Relaxed crystal structures

Sr5Sm2O8 (P-3m1), relaxed in r2SCAN:
{"group": "P-3m1", "cell": {"a": 3.639, "c": 22.574}, "sites": [["Sr", "1a", 0, 0, 0], ["Sr", "2d", "1/3", "2/3", 0.8678], ["Sr", "2d", "1/3", "2/3", 0.2644], ["Sm", "2c", 0, 0, 0.3987], ["O", "2d", "1/3", "2/3", 0.0661], ["O", "2c", 0, 0, 0.1983], ["O", "2d", "1/3", "2/3", 0.6706], ["O", "2d", "1/3", "2/3", 0.431]]}

Sr3Sm4O9 (C2/m), relaxed in r2SCAN:
{"group": "C2/m", "cell": {"a": 14.585, "b": 4.856, "c": 8.059, "beta": 104.63}, "sites": [["Sr", "2a", 0, 0, 0], ["Sr", "4i", 0.6715, 0, -0.0241], ["Sm", "4i", 0.5639, 0, 0.3291], ["Sm", "4i", 0.8657, 0, 0.3601], ["O", "2b", 0, 0.5, 0], ["O", "4i", 0.1538, 0, 0.9245], ["O", "4i", 0.0432, 0, 0.3402], ["O", "4i", 0.3999, 0, 0.3717], ["O", "4i", 0.7069, 0, 0.2887]]}

SrAl2O4 (R-3), relaxed in r2SCAN:
{"group": "R-3", "cell": {"a": 5.492, "c": 23.159}, "sites": [["Sr", "6c", 0, 0, 0.1321], ["Al", "6c", 0, 0, 0.2653], ["Al", "6c", 0, 0, 0.4109], ["O", "6c", 0, 0, 0.3377], ["O", "18f", 0.4532, 0.0097, 0.1052]]}

SrAl2O4 (C2), relaxed in r2SCAN:
{"group": "C2", "cell": {"a": 9.345, "b": 5.438, "c": 8.817, "beta": 115.85}, "sites": [["Sr", "4c", 0.228, 0.5, 0.1296], ["Al", "4c", 0.1038, 0.0269, 0.1943], ["Al", "4c", 0.4856, 0.0168, 0.3159], ["O", "2a", 0, 0.1846, 0], ["O", "2b", 0, 0.6359, 0.5], ["O", "4c", 0.2816, 0.9404, 0.1825], ["O", "4c", 0.1115, 0.2745, 0.3221], ["O", "4c", 1.0023, 0.7536, 0.184]]}

SrAl2O4 (Pc), relaxed in r2SCAN:
{"group": "Pc", "cell": {"a": 5.192, "b": 7.464, "c": 5.437, "beta": 89.64}, "sites": [["Sr", "2a", 0.5, 0.8366, 0.5], ["Al", "2a", -0.0577, 0.8682, 0.0524], ["Al", "2a", 0.4425, 0.381, 0.526], ["O", "2a", 0.8516, 0.0395, 0.2661], ["O", "2a", 0.7415, 0.6934, 0.1296], ["O", "2a", 0.2746, 0.8293, 0.0767], ["O", "2a", 0.3843, 0.5643, 0.7197]]}
